Relaxed structures from a DFT study of these cases:
- a 2-atom Pt cluster on bare ZrN(100)
- a single Pt adatom on bare ZrN(100)
- a 3-atom Pt cluster on bare ZrN(100)
- a 4-atom Pt cluster on bare ZrN(100)
- a 5-atom Pt cluster on bare ZrN(100)
- a 6-atom Pt cluster on bare ZrN(100)

They can include metastable forms and reference structures, such as a clean host or a free molecule. Learned potentials proposed many of the starting structures, and made any amorphous part.

A slab (N52Pt4Zr52, net moment 0.5 μB), relaxed in r2SCAN+rVV10 with the first 52 atoms held:
108
Lattice="11.6696 0 0 0 11.6696 0 0 0 25.4" pbc="T T F"
N 0 0 2
Zr 2.244 0.449 2
N 4.488 0.898 2
Zr 6.732 1.346 2
N 8.977 1.795 2
Zr 11.221 2.244 2
N 1.795 2.693 2
Zr 4.04 3.142 2
N 6.284 3.591 2
Zr 8.528 4.04 2
N 10.772 4.488 2
Zr 1.346 4.937 2
N 3.591 5.386 2
Zr 5.835 5.835 2
N 8.079 6.284 2
Zr 10.323 6.732 2
N 0.898 7.181 2
Zr 3.142 7.63 2
N 5.386 8.079 2
Zr 7.63 8.528 2
N 9.874 8.977 2
Zr 0.449 9.425 2
N 2.693 9.874 2
Zr 4.937 10.323 2
N 7.181 10.772 2
Zr 9.425 11.221 2
Zr 0 0 4.289
N 2.244 0.449 4.289
Zr 4.488 0.898 4.289
N 6.732 1.346 4.289
Zr 8.977 1.795 4.289
N 11.221 2.244 4.289
Zr 1.795 2.693 4.289
N 4.04 3.142 4.289
Zr 6.284 3.591 4.289
N 8.528 4.04 4.289
Zr 10.772 4.488 4.289
N 1.346 4.937 4.289
Zr 3.591 5.386 4.289
N 5.835 5.835 4.289
Zr 8.079 6.284 4.289
N 10.323 6.732 4.289
Zr 0.898 7.181 4.289
N 3.142 7.63 4.289
Zr 5.386 8.079 4.289
N 7.63 8.528 4.289
Zr 9.874 8.977 4.289
N 0.449 9.425 4.289
Zr 2.693 9.874 4.289
N 4.937 10.323 4.289
Zr 7.181 10.772 4.289
N 9.425 11.221 4.289
Zr 8.539 4.04 6.538
Zr 5.828 5.835 6.546
Zr 7.644 8.534 6.538
Zr 2.249 0.453 6.586
N 4.499 0.896 6.605
Zr 6.736 1.342 6.566
Zr 11.218 2.242 6.572
N 1.789 2.699 6.602
Zr 4.038 3.133 6.581
Zr 1.343 4.939 6.568
N 3.59 5.387 6.615
Zr 10.315 6.729 6.551
Zr 3.144 7.633 6.562
Zr 0.448 9.426 6.572
N 2.691 9.871 6.607
Zr 4.935 10.328 6.578
Zr 9.421 11.222 6.561
N 11.664 11.668 6.612
N 8.975 1.794 6.679
N 6.29 3.589 6.666
N 10.776 4.485 6.687
N 8.067 6.281 6.653
N 0.899 7.182 6.667
N 5.39 8.08 6.665
N 9.878 8.985 6.693
N 7.182 10.771 6.679
N 8.521 3.992 8.691
N 10.403 6.751 8.67
N 7.6 8.565 8.69
Zr 0.02 0.02 8.779
Zr 4.473 0.898 8.783
Zr 1.816 2.679 8.777
Zr 3.594 5.374 8.775
N 5.815 5.826 8.821
Zr 2.692 9.893 8.778
N 2.248 0.448 8.945
N 6.73 1.331 8.891
Zr 8.974 1.787 8.875
N 11.227 2.261 8.909
N 4.048 3.143 8.943
Zr 6.266 3.57 8.865
Zr 10.811 4.449 8.922
N 1.34 4.931 8.884
Zr 7.986 6.267 8.897
Zr 0.927 7.189 8.864
N 3.141 7.63 8.922
Zr 5.358 8.09 8.863
Zr 9.899 9.029 8.923
N 0.443 9.434 8.892
N 4.934 10.326 8.906
Zr 7.165 10.768 8.879
N 9.429 11.222 8.897
Pt 10.136 6.696 10.662
Pt 8.472 4.366 10.758
Pt 7.709 8.21 10.757
Pt 8.348 6.339 12.392

A slab (N52Pt4Zr52), relaxed in RPBE with the first 52 atoms held:
108
Lattice="11.6696 0 0 0 11.6696 0 0 0 25.4" pbc="T T F"
N 0 0 2
Zr 2.244 0.449 2
N 4.488 0.898 2
Zr 6.732 1.346 2
N 8.977 1.795 2
Zr 11.221 2.244 2
N 1.795 2.693 2
Zr 4.04 3.142 2
N 6.284 3.591 2
Zr 8.528 4.04 2
N 10.772 4.488 2
Zr 1.346 4.937 2
N 3.591 5.386 2
Zr 5.835 5.835 2
N 8.079 6.284 2
Zr 10.323 6.732 2
N 0.898 7.181 2
Zr 3.142 7.63 2
N 5.386 8.079 2
Zr 7.63 8.528 2
N 9.874 8.977 2
Zr 0.449 9.425 2
N 2.693 9.874 2
Zr 4.937 10.323 2
N 7.181 10.772 2
Zr 9.425 11.221 2
Zr 0 0 4.289
N 2.244 0.449 4.289
Zr 4.488 0.898 4.289
N 6.732 1.346 4.289
Zr 8.977 1.795 4.289
N 11.221 2.244 4.289
Zr 1.795 2.693 4.289
N 4.04 3.142 4.289
Zr 6.284 3.591 4.289
N 8.528 4.04 4.289
Zr 10.772 4.488 4.289
N 1.346 4.937 4.289
Zr 3.591 5.386 4.289
N 5.835 5.835 4.289
Zr 8.079 6.284 4.289
N 10.323 6.732 4.289
Zr 0.898 7.181 4.289
N 3.142 7.63 4.289
Zr 5.386 8.079 4.289
N 7.63 8.528 4.289
Zr 9.874 8.977 4.289
N 0.449 9.425 4.289
Zr 2.693 9.874 4.289
N 4.937 10.323 4.289
Zr 7.181 10.772 4.289
N 9.425 11.221 4.289
N 0.001 0.013 6.644
Zr 2.237 0.473 6.625
Zr 6.72 1.371 6.608
Zr 11.237 2.276 6.603
Zr 4.02 3.164 6.604
Zr 8.521 4.059 6.626
Zr 1.354 4.917 6.604
Zr 5.83 5.821 6.59
Zr 10.317 6.713 6.611
Zr 3.169 7.605 6.619
Zr 7.624 8.502 6.6
N 9.873 8.967 6.643
Zr 0.461 9.425 6.619
Zr 4.941 10.305 6.613
N 7.18 10.769 6.648
Zr 9.426 11.225 6.628
N 4.485 0.901 6.661
N 8.975 1.813 6.668
N 1.791 2.696 6.706
N 6.28 3.59 6.716
N 10.768 4.489 6.719
N 3.584 5.381 6.69
N 8.08 6.286 6.711
N 0.907 7.173 6.665
N 5.394 8.071 6.716
N 2.702 9.87 6.656
N 5.81 5.824 8.691
Zr 4.486 0.893 8.837
Zr 8.961 1.784 8.848
N 11.181 2.179 8.808
N 4.047 3.071 8.765
N 1.332 4.998 8.778
Zr 0.901 7.203 8.835
N 7.673 8.596 8.847
Zr 9.893 8.999 8.831
Zr 2.699 9.867 8.842
Zr 7.188 10.779 8.826
Zr 11.667 11.658 8.836
N 2.24 0.478 8.991
N 6.716 1.375 8.994
N 8.516 4.056 8.962
N 10.328 6.718 8.985
N 3.169 7.6 8.989
Zr 5.43 8.035 9.046
N 0.467 9.428 9.019
N 4.947 10.301 8.99
N 9.424 11.232 9.005
Zr 6.227 3.628 9.107
Zr 10.808 4.481 9.1
Zr 8.075 6.301 9.07
Zr 1.775 2.737 9.234
Zr 3.589 5.346 9.19
Pt 0.16 3.472 11.339
Pt 5.191 4.823 11.329
Pt 6.763 6.956 11.263
Pt 2.725 4.034 11.409

A slab (N52Pt4Zr52), relaxed in PBEsol with the first 52 atoms held:
108
Lattice="11.6696 0 0 0 11.6696 0 0 0 25.4" pbc="T T F"
N 0 0 2
Zr 2.244 0.449 2
N 4.488 0.898 2
Zr 6.732 1.346 2
N 8.977 1.795 2
Zr 11.221 2.244 2
N 1.795 2.693 2
Zr 4.04 3.142 2
N 6.284 3.591 2
Zr 8.528 4.04 2
N 10.772 4.488 2
Zr 1.346 4.937 2
N 3.591 5.386 2
Zr 5.835 5.835 2
N 8.079 6.284 2
Zr 10.323 6.732 2
N 0.898 7.181 2
Zr 3.142 7.63 2
N 5.386 8.079 2
Zr 7.63 8.528 2
N 9.874 8.977 2
Zr 0.449 9.425 2
N 2.693 9.874 2
Zr 4.937 10.323 2
N 7.181 10.772 2
Zr 9.425 11.221 2
Zr 0 0 4.289
N 2.244 0.449 4.289
Zr 4.488 0.898 4.289
N 6.732 1.346 4.289
Zr 8.977 1.795 4.289
N 11.221 2.244 4.289
Zr 1.795 2.693 4.289
N 4.04 3.142 4.289
Zr 6.284 3.591 4.289
N 8.528 4.04 4.289
Zr 10.772 4.488 4.289
N 1.346 4.937 4.289
Zr 3.591 5.386 4.289
N 5.835 5.835 4.289
Zr 8.079 6.284 4.289
N 10.323 6.732 4.289
Zr 0.898 7.181 4.289
N 3.142 7.63 4.289
Zr 5.386 8.079 4.289
N 7.63 8.528 4.289
Zr 9.874 8.977 4.289
N 0.449 9.425 4.289
Zr 2.693 9.874 4.289
N 4.937 10.323 4.289
Zr 7.181 10.772 4.289
N 9.425 11.221 4.289
Zr 6.721 1.368 6.549
Zr 11.237 2.276 6.55
Zr 4.02 3.164 6.544
Zr 1.353 4.918 6.544
Zr 5.832 5.822 6.528
Zr 7.624 8.502 6.546
N -0.001 0.012 6.59
Zr 2.236 0.47 6.561
N 4.486 0.895 6.599
N 8.973 1.81 6.608
Zr 8.521 4.057 6.569
N 3.584 5.381 6.639
N 8.08 6.286 6.648
Zr 10.316 6.717 6.553
N 0.905 7.179 6.601
Zr 3.169 7.609 6.556
N 9.873 8.971 6.587
Zr 0.459 9.43 6.553
N 2.701 9.871 6.595
Zr 4.944 10.302 6.553
N 7.182 10.77 6.59
Zr 9.426 11.226 6.563
N 1.792 2.696 6.661
N 6.278 3.588 6.658
N 10.767 4.49 6.658
N 5.395 8.07 6.653
N 5.811 5.821 8.594
Zr 4.49 0.888 8.736
N 11.158 2.158 8.723
N 4.062 3.039 8.673
N 1.321 5.034 8.678
Zr 0.898 7.205 8.733
Zr 9.889 8.998 8.732
Zr 2.699 9.867 8.737
Zr 7.19 10.774 8.729
Zr 11.665 11.661 8.742
Zr 8.961 1.787 8.75
N 8.516 4.055 8.85
N 7.68 8.606 8.763
N 2.244 0.469 8.867
N 6.717 1.37 8.872
Zr 10.81 4.491 8.949
Zr 8.076 6.295 8.935
N 10.328 6.72 8.868
N 3.165 7.609 8.864
Zr 5.426 8.035 8.92
N 0.465 9.432 8.892
N 4.946 10.298 8.87
N 9.423 11.232 8.883
Zr 1.799 2.721 9.044
Zr 6.223 3.627 8.96
Zr 3.579 5.365 9.02
Pt 0.229 3.383 11.076
Pt 5.137 4.861 11.113
Pt 6.71 6.923 11.053
Pt 2.713 4.064 11.184

A slab (N52Pt4Zr52), relaxed in RPBE with the first 52 atoms held:
108
Lattice="11.6696 0 0 0 11.6696 0 0 0 25.4" pbc="T T F"
N 0 0 2
Zr 2.244 0.449 2
N 4.488 0.898 2
Zr 6.732 1.346 2
N 8.977 1.795 2
Zr 11.221 2.244 2
N 1.795 2.693 2
Zr 4.04 3.142 2
N 6.284 3.591 2
Zr 8.528 4.04 2
N 10.772 4.488 2
Zr 1.346 4.937 2
N 3.591 5.386 2
Zr 5.835 5.835 2
N 8.079 6.284 2
Zr 10.323 6.732 2
N 0.898 7.181 2
Zr 3.142 7.63 2
N 5.386 8.079 2
Zr 7.63 8.528 2
N 9.874 8.977 2
Zr 0.449 9.425 2
N 2.693 9.874 2
Zr 4.937 10.323 2
N 7.181 10.772 2
Zr 9.425 11.221 2
Zr 0 0 4.289
N 2.244 0.449 4.289
Zr 4.488 0.898 4.289
N 6.732 1.346 4.289
Zr 8.977 1.795 4.289
N 11.221 2.244 4.289
Zr 1.795 2.693 4.289
N 4.04 3.142 4.289
Zr 6.284 3.591 4.289
N 8.528 4.04 4.289
Zr 10.772 4.488 4.289
N 1.346 4.937 4.289
Zr 3.591 5.386 4.289
N 5.835 5.835 4.289
Zr 8.079 6.284 4.289
N 10.323 6.732 4.289
Zr 0.898 7.181 4.289
N 3.142 7.63 4.289
Zr 5.386 8.079 4.289
N 7.63 8.528 4.289
Zr 9.874 8.977 4.289
N 0.449 9.425 4.289
Zr 2.693 9.874 4.289
N 4.937 10.323 4.289
Zr 7.181 10.772 4.289
N 9.425 11.221 4.289
N 11.666 -0.001 6.636
Zr 2.248 0.452 6.622
N 4.495 0.896 6.632
Zr 6.733 1.342 6.607
Zr 11.221 2.242 6.613
N 1.792 2.697 6.628
Zr 4.039 3.134 6.62
Zr 8.536 4.039 6.576
Zr 1.345 4.938 6.608
N 3.591 5.388 6.639
Zr 5.829 5.834 6.586
Zr 10.318 6.73 6.589
Zr 3.144 7.633 6.599
Zr 7.64 8.533 6.576
Zr 0.449 9.428 6.612
N 2.692 9.873 6.633
Zr 4.936 10.328 6.62
Zr 9.422 11.223 6.601
N 8.975 1.797 6.705
N 6.292 3.59 6.69
N 10.773 4.487 6.72
N 8.071 6.282 6.691
N 0.897 7.182 6.695
N 5.392 8.08 6.69
N 9.876 8.982 6.725
N 7.183 10.769 6.704
N 10.393 6.749 8.741
Zr 0.02 0.02 8.832
Zr 4.475 0.897 8.837
Zr 1.816 2.681 8.831
N 8.52 3.996 8.777
Zr 3.592 5.374 8.825
N 7.604 8.561 8.776
Zr 2.692 9.892 8.832
Zr 8.976 1.78 8.921
Zr 6.259 3.566 8.913
N 5.814 5.827 8.893
Zr 0.934 7.191 8.917
Zr 5.351 8.09 8.912
Zr 7.16 10.777 8.924
N 2.248 0.448 9.018
N 6.729 1.332 8.977
N 11.228 2.257 8.992
N 4.044 3.143 9.023
Zr 10.817 4.447 8.975
N 1.345 4.929 8.962
Zr 7.993 6.268 8.964
N 3.142 7.63 9.006
Zr 9.903 9.033 8.976
N 0.447 9.436 8.969
N 4.932 10.328 8.987
N 9.43 11.223 8.982
Pt 10.167 6.703 10.765
Pt 8.476 4.369 10.876
Pt 7.71 8.209 10.875
Pt 8.401 6.35 12.586

A slab (N52Pt4Zr52), relaxed in PBEsol with the first 52 atoms held:
108
Lattice="11.6696 0 0 0 11.6696 0 0 0 25.4" pbc="T T F"
N 0 0 2
Zr 2.244 0.449 2
N 4.488 0.898 2
Zr 6.732 1.346 2
N 8.977 1.795 2
Zr 11.221 2.244 2
N 1.795 2.693 2
Zr 4.04 3.142 2
N 6.284 3.591 2
Zr 8.528 4.04 2
N 10.772 4.488 2
Zr 1.346 4.937 2
N 3.591 5.386 2
Zr 5.835 5.835 2
N 8.079 6.284 2
Zr 10.323 6.732 2
N 0.898 7.181 2
Zr 3.142 7.63 2
N 5.386 8.079 2
Zr 7.63 8.528 2
N 9.874 8.977 2
Zr 0.449 9.425 2
N 2.693 9.874 2
Zr 4.937 10.323 2
N 7.181 10.772 2
Zr 9.425 11.221 2
Zr 0 0 4.289
N 2.244 0.449 4.289
Zr 4.488 0.898 4.289
N 6.732 1.346 4.289
Zr 8.977 1.795 4.289
N 11.221 2.244 4.289
Zr 1.795 2.693 4.289
N 4.04 3.142 4.289
Zr 6.284 3.591 4.289
N 8.528 4.04 4.289
Zr 10.772 4.488 4.289
N 1.346 4.937 4.289
Zr 3.591 5.386 4.289
N 5.835 5.835 4.289
Zr 8.079 6.284 4.289
N 10.323 6.732 4.289
Zr 0.898 7.181 4.289
N 3.142 7.63 4.289
Zr 5.386 8.079 4.289
N 7.63 8.528 4.289
Zr 9.874 8.977 4.289
N 0.449 9.425 4.289
Zr 2.693 9.874 4.289
N 4.937 10.323 4.289
Zr 7.181 10.772 4.289
N 9.425 11.221 4.289
Zr 8.539 4.04 6.527
Zr 1.345 4.939 6.547
Zr 5.823 5.834 6.529
Zr 10.319 6.73 6.535
Zr 3.145 7.633 6.541
Zr 7.642 8.533 6.528
Zr 0.451 9.426 6.55
Zr 9.423 11.223 6.546
N -0.001 -0.001 6.579
Zr 2.249 0.452 6.553
N 4.493 0.897 6.577
Zr 6.732 1.342 6.55
N 8.973 1.797 6.632
Zr 11.219 2.241 6.551
N 1.792 2.696 6.574
Zr 4.038 3.135 6.552
N 6.289 3.589 6.619
N 10.775 4.484 6.649
N 3.588 5.386 6.58
N 8.066 6.281 6.614
N 0.9 7.182 6.627
N 5.39 8.082 6.62
N 2.692 9.873 6.577
Zr 4.935 10.328 6.557
N 7.183 10.768 6.633
N 9.877 8.984 6.65
N 10.412 6.751 8.634
Zr 0.017 0.019 8.729
Zr 4.477 0.896 8.734
Zr 1.814 2.68 8.728
N 8.512 3.981 8.689
Zr 3.592 5.376 8.724
N 7.593 8.573 8.688
Zr 2.691 9.891 8.73
Zr 8.977 1.774 8.799
Zr 6.254 3.566 8.794
N 5.807 5.826 8.793
Zr 7.975 6.264 8.818
Zr 0.935 7.19 8.807
Zr 5.348 8.088 8.795
Zr 7.161 10.783 8.803
N 2.249 0.448 8.888
N 6.726 1.335 8.867
N 11.231 2.256 8.873
N 4.039 3.14 8.892
Zr 10.826 4.446 8.852
N 1.345 4.927 8.85
N 3.14 7.631 8.883
Zr 9.913 9.039 8.851
N 0.451 9.438 8.855
N 4.932 10.329 8.87
N 9.432 11.221 8.87
Pt 10.153 6.702 10.599
Pt 8.501 4.431 10.694
Pt 7.756 8.161 10.693
Pt 8.425 6.356 12.391

A slab (N52Pt5Zr52, net moment 0.1 μB), relaxed in r2SCAN+rVV10 with the first 52 atoms held:
109
Lattice="11.6696 0 0 0 11.6696 0 0 0 25.4" pbc="T T F"
N 0 0 2
Zr 2.244 0.449 2
N 4.488 0.898 2
Zr 6.732 1.346 2
N 8.977 1.795 2
Zr 11.221 2.244 2
N 1.795 2.693 2
Zr 4.04 3.142 2
N 6.284 3.591 2
Zr 8.528 4.04 2
N 10.772 4.488 2
Zr 1.346 4.937 2
N 3.591 5.386 2
Zr 5.835 5.835 2
N 8.079 6.284 2
Zr 10.323 6.732 2
N 0.898 7.181 2
Zr 3.142 7.63 2
N 5.386 8.079 2
Zr 7.63 8.528 2
N 9.874 8.977 2
Zr 0.449 9.425 2
N 2.693 9.874 2
Zr 4.937 10.323 2
N 7.181 10.772 2
Zr 9.425 11.221 2
Zr 0 0 4.289
N 2.244 0.449 4.289
Zr 4.488 0.898 4.289
N 6.732 1.346 4.289
Zr 8.977 1.795 4.289
N 11.221 2.244 4.289
Zr 1.795 2.693 4.289
N 4.04 3.142 4.289
Zr 6.284 3.591 4.289
N 8.528 4.04 4.289
Zr 10.772 4.488 4.289
N 1.346 4.937 4.289
Zr 3.591 5.386 4.289
N 5.835 5.835 4.289
Zr 8.079 6.284 4.289
N 10.323 6.732 4.289
Zr 0.898 7.181 4.289
N 3.142 7.63 4.289
Zr 5.386 8.079 4.289
N 7.63 8.528 4.289
Zr 9.874 8.977 4.289
N 0.449 9.425 4.289
Zr 2.693 9.874 4.289
N 4.937 10.323 4.289
Zr 7.181 10.772 4.289
N 9.425 11.221 4.289
Zr 8.526 4.041 6.534
Zr 5.844 5.828 6.546
Zr 10.316 6.716 6.545
N 11.665 0.004 6.64
Zr 2.25 0.463 6.604
N 4.508 0.911 6.623
Zr 6.754 1.367 6.575
Zr 11.19 2.265 6.568
N 1.79 2.715 6.642
Zr 4.061 3.17 6.585
Zr 1.333 4.955 6.588
N 8.076 6.286 6.639
Zr 3.141 7.611 6.582
Zr 7.639 8.503 6.573
Zr 0.435 9.403 6.568
N 2.688 9.866 6.624
Zr 4.943 10.311 6.589
Zr 9.424 11.218 6.584
N 8.98 1.789 6.677
N 6.287 3.581 6.675
N 10.777 4.482 6.677
N 3.586 5.389 6.692
N 0.893 7.184 6.685
N 5.385 8.071 6.698
N 9.871 8.971 6.698
N 7.185 10.766 6.664
N 8.53 4.056 8.611
N 5.877 5.803 8.618
N 10.288 6.69 8.617
Zr 0.015 0.008 8.793
Zr 4.478 0.906 8.782
Zr 1.794 2.694 8.793
N 3.065 7.666 8.823
N 0.476 9.486 8.814
Zr 2.699 9.903 8.781
Zr 7.176 10.761 8.811
N 6.725 1.333 8.853
N 11.236 2.26 8.853
N 4.071 3.162 8.908
N 1.338 4.951 8.903
N 7.632 8.5 8.895
N 4.95 10.3 8.928
N 9.429 11.206 8.901
N 2.24 0.465 8.954
Zr 8.973 1.813 9.048
Zr 3.635 5.4 8.997
Zr 0.856 7.179 8.993
Zr 5.384 8.032 8.982
Zr 9.898 8.93 8.988
Zr 6.363 3.623 9.077
Zr 10.68 4.492 9.079
Zr 8.084 6.245 9.062
Pt 4.788 6.485 11.141
Pt 11.025 7.724 11.138
Pt 6.932 5.067 11.231
Pt 9.593 5.585 11.235
Pt 8.697 3.08 11.299

A slab (N52Pt5Zr52, net moment 0.6 μB), relaxed in r2SCAN+rVV10 with the first 52 atoms held:
109
Lattice="11.6696 0 0 0 11.6696 0 0 0 25.4" pbc="T T F"
N 0 0 2
Zr 2.244 0.449 2
N 4.488 0.898 2
Zr 6.732 1.346 2
N 8.977 1.795 2
Zr 11.221 2.244 2
N 1.795 2.693 2
Zr 4.04 3.142 2
N 6.284 3.591 2
Zr 8.528 4.04 2
N 10.772 4.488 2
Zr 1.346 4.937 2
N 3.591 5.386 2
Zr 5.835 5.835 2
N 8.079 6.284 2
Zr 10.323 6.732 2
N 0.898 7.181 2
Zr 3.142 7.63 2
N 5.386 8.079 2
Zr 7.63 8.528 2
N 9.874 8.977 2
Zr 0.449 9.425 2
N 2.693 9.874 2
Zr 4.937 10.323 2
N 7.181 10.772 2
Zr 9.425 11.221 2
Zr 0 0 4.289
N 2.244 0.449 4.289
Zr 4.488 0.898 4.289
N 6.732 1.346 4.289
Zr 8.977 1.795 4.289
N 11.221 2.244 4.289
Zr 1.795 2.693 4.289
N 4.04 3.142 4.289
Zr 6.284 3.591 4.289
N 8.528 4.04 4.289
Zr 10.772 4.488 4.289
N 1.346 4.937 4.289
Zr 3.591 5.386 4.289
N 5.835 5.835 4.289
Zr 8.079 6.284 4.289
N 10.323 6.732 4.289
Zr 0.898 7.181 4.289
N 3.142 7.63 4.289
Zr 5.386 8.079 4.289
N 7.63 8.528 4.289
Zr 9.874 8.977 4.289
N 0.449 9.425 4.289
Zr 2.693 9.874 4.289
N 4.937 10.323 4.289
Zr 7.181 10.772 4.289
N 9.425 11.221 4.289
Zr 1.346 4.928 6.533
Zr 10.314 6.733 6.533
Zr 3.151 7.63 6.533
Zr 0.449 9.434 6.533
Zr 2.239 0.448 6.564
N 4.477 0.897 6.615
Zr 6.732 1.347 6.601
N 8.988 1.796 6.615
Zr 11.226 2.245 6.564
Zr 4.037 3.144 6.57
N 6.283 3.602 6.615
Zr 8.53 4.042 6.57
Zr 5.834 5.84 6.564
N 0.898 7.181 6.644
Zr 7.631 8.523 6.564
Zr 4.935 10.321 6.57
N 7.182 10.761 6.615
Zr 9.428 11.218 6.57
N 11.667 0.003 6.687
N 1.798 2.69 6.687
N 10.771 4.483 6.696
N 3.596 5.385 6.696
N 8.076 6.281 6.687
N 5.389 8.082 6.687
N 9.869 8.977 6.696
N 2.694 9.879 6.696
N 1.362 4.895 8.67
N 10.281 6.717 8.669
N 3.184 7.646 8.67
N 0.433 9.467 8.67
Zr 4.513 0.908 8.782
Zr 8.952 1.785 8.782
Zr 6.294 3.566 8.782
Zr 7.171 10.797 8.782
N 2.247 0.461 8.884
N 11.218 2.232 8.884
Zr 1.802 2.701 8.897
N 4.048 3.152 8.895
N 8.538 4.031 8.895
Zr 10.759 4.466 8.95
Zr 3.613 5.373 8.95
N 5.847 5.832 8.884
Zr 8.087 6.277 8.897
Zr 0.898 7.181 8.886
Zr 5.378 8.085 8.897
N 7.618 8.531 8.884
Zr 9.852 8.99 8.95
N 4.927 10.331 8.896
N 9.417 11.21 8.896
Zr 11.663 11.661 8.897
N 6.732 1.347 8.967
Zr 2.706 9.897 8.95
Pt 1.298 5.141 10.741
Pt 10.527 6.78 10.741
Pt 2.938 7.582 10.741
Pt 0.497 9.222 10.741
Pt 0.898 7.181 12.311

A slab (N52Pt5Zr52), relaxed in r2SCAN+rVV10 with the first 52 atoms held:
109
Lattice="11.6696 0 0 0 11.6696 0 0 0 25.4" pbc="T T F"
N 0 0 2
Zr 2.244 0.449 2
N 4.488 0.898 2
Zr 6.732 1.346 2
N 8.977 1.795 2
Zr 11.221 2.244 2
N 1.795 2.693 2
Zr 4.04 3.142 2
N 6.284 3.591 2
Zr 8.528 4.04 2
N 10.772 4.488 2
Zr 1.346 4.937 2
N 3.591 5.386 2
Zr 5.835 5.835 2
N 8.079 6.284 2
Zr 10.323 6.732 2
N 0.898 7.181 2
Zr 3.142 7.63 2
N 5.386 8.079 2
Zr 7.63 8.528 2
N 9.874 8.977 2
Zr 0.449 9.425 2
N 2.693 9.874 2
Zr 4.937 10.323 2
N 7.181 10.772 2
Zr 9.425 11.221 2
Zr 0 0 4.289
N 2.244 0.449 4.289
Zr 4.488 0.898 4.289
N 6.732 1.346 4.289
Zr 8.977 1.795 4.289
N 11.221 2.244 4.289
Zr 1.795 2.693 4.289
N 4.04 3.142 4.289
Zr 6.284 3.591 4.289
N 8.528 4.04 4.289
Zr 10.772 4.488 4.289
N 1.346 4.937 4.289
Zr 3.591 5.386 4.289
N 5.835 5.835 4.289
Zr 8.079 6.284 4.289
N 10.323 6.732 4.289
Zr 0.898 7.181 4.289
N 3.142 7.63 4.289
Zr 5.386 8.079 4.289
N 7.63 8.528 4.289
Zr 9.874 8.977 4.289
N 0.449 9.425 4.289
Zr 2.693 9.874 4.289
N 4.937 10.323 4.289
Zr 7.181 10.772 4.289
N 9.425 11.221 4.289
Zr 10.318 6.735 6.542
Zr 2.248 0.452 6.567
N 4.486 0.897 6.603
Zr 6.728 1.345 6.577
Zr 11.208 2.258 6.563
N 1.786 2.696 6.606
Zr 4.033 3.153 6.585
N 6.294 3.591 6.615
Zr 8.54 4.051 6.557
Zr 1.335 4.941 6.571
N 3.585 5.398 6.605
Zr 5.844 5.833 6.579
Zr 3.147 7.634 6.573
N 5.396 8.082 6.627
Zr 7.647 8.52 6.561
Zr 0.426 9.427 6.55
Zr 4.94 10.324 6.563
Zr 9.442 11.206 6.555
N 0.006 0.012 6.684
N 8.973 1.793 6.674
N 10.766 4.494 6.679
N 8.083 6.277 6.684
N 0.904 7.188 6.679
N 9.867 8.969 6.666
N 2.691 9.878 6.667
N 7.188 10.767 6.67
N 10.379 6.773 8.663
N 0.511 9.423 8.674
N 9.383 11.246 8.685
Zr 4.478 0.917 8.773
Zr 1.814 2.729 8.775
Zr 6.253 3.582 8.78
N 8.476 3.949 8.789
Zr 3.595 5.384 8.776
Zr 5.391 8.066 8.785
N 7.63 8.503 8.846
Zr 0.059 0.065 8.907
N 2.239 0.478 8.876
N 6.733 1.349 8.901
Zr 8.956 1.8 8.874
N 11.221 2.257 8.88
N 4.037 3.152 8.948
Zr 10.761 4.517 8.948
N 1.327 4.968 8.926
N 5.846 5.835 8.918
Zr 0.906 7.172 8.892
N 3.144 7.634 8.894
Zr 2.73 9.884 8.869
N 4.941 10.323 8.925
Zr 7.144 10.78 8.854
Zr 8.089 6.261 8.98
Zr 9.822 8.888 9.035
Pt 0.317 9.533 10.677
Pt 9.582 11.112 10.708
Pt 9.373 5.378 11.092
Pt 10.099 7.743 11.516
Pt 10.536 9.959 12.712
